Relaxed surfaces of CsAlTe2 (C2/c)

Miller indices refer to the conventional cell with roughly a = 8.2 Å, b = 13.3 Å, c = 6.7 Å, beta = 114.0°. A slab's termination, or an adsorbate's site, needn't be the most stable one. Unless it was free, the lattice is the bulk crystal's, which may come from another functional.

A (010) slab (4 Al, 4 Cs and 8 Te atoms), relaxed in r2SCAN:
16
Lattice="6.5694 0 0 -3.2239 7.6187 0 0 0 26.786" pbc="T T F"
Cs 1.642 0 8.32
Te 4.971 2.369 8.539
Te 1.659 5.25 8.539
Al 0.03 3.809 10.012
Al 3.315 3.809 9.977
Te 1.69 2.387 11.48
Te -1.629 5.232 11.48
Cs 4.927 0 11.874
Cs 3.315 3.809 14.912
Te -0.017 1.423 15.306
Te 0.078 6.196 15.306
Al 1.642 0 16.774
Al 4.927 0 16.809
Te 3.271 1.44 18.247
Te 3.359 6.179 18.247
Cs 0.03 3.809 18.466

A (110) slab (4 Al, 4 Cs and 8 Te atoms), relaxed in r2SCAN:
16
Lattice="6.5694 0 0 1.6728 7.7373 0 0 0 27.8352" pbc="T T F"
Cs 6.486 3.3 8.572
Te 1.59 7.011 8.589
Te 3.199 1.876 10.034
Al 3.266 7.589 10.515
Al 6.545 7.649 10.556
Te 4.938 5.676 11.211
Te 6.553 0.547 12.48
Cs 1.657 4.213 13.07
Cs 4.912 7.511 14.765
Te 4.914 3.44 15.355
Te 1.632 6.048 16.624
Al 3.303 4.134 17.32
Al 6.594 4.075 17.28
Te 1.697 2.111 17.801
Te 4.98 4.713 19.246
Cs 4.98 0.686 19.264

A (100) slab (6 Al, 6 Cs and 12 Te atoms), relaxed in r2SCAN:
24
Lattice="6.5694 0 0 0 13.4692 0 0 0 26.8677" pbc="T T F"
Te 3.299 1.497 8.291
Te 0.014 11.972 8.291
Al 4.951 0.017 9.652
Al 1.666 13.452 9.652
Cs 1.561 4.503 9.868
Cs 4.846 8.966 9.868
Te 0.036 1.402 11.189
Te 3.321 12.068 11.189
Te 4.848 5.304 11.964
Te 1.564 8.166 11.964
Cs 3.254 1.763 13.434
Al 6.539 6.683 13.434
Al 3.254 6.786 13.434
Cs 6.539 11.706 13.434
Te 1.66 5.304 14.903
Te 4.945 8.166 14.903
Te 6.473 1.402 15.679
Te 3.188 12.068 15.679
Cs 4.948 4.503 17
Cs 1.663 8.966 17
Al 1.558 0.017 17.216
Al 4.843 13.452 17.216
Te 3.21 1.497 18.577
Te 6.495 11.972 18.577
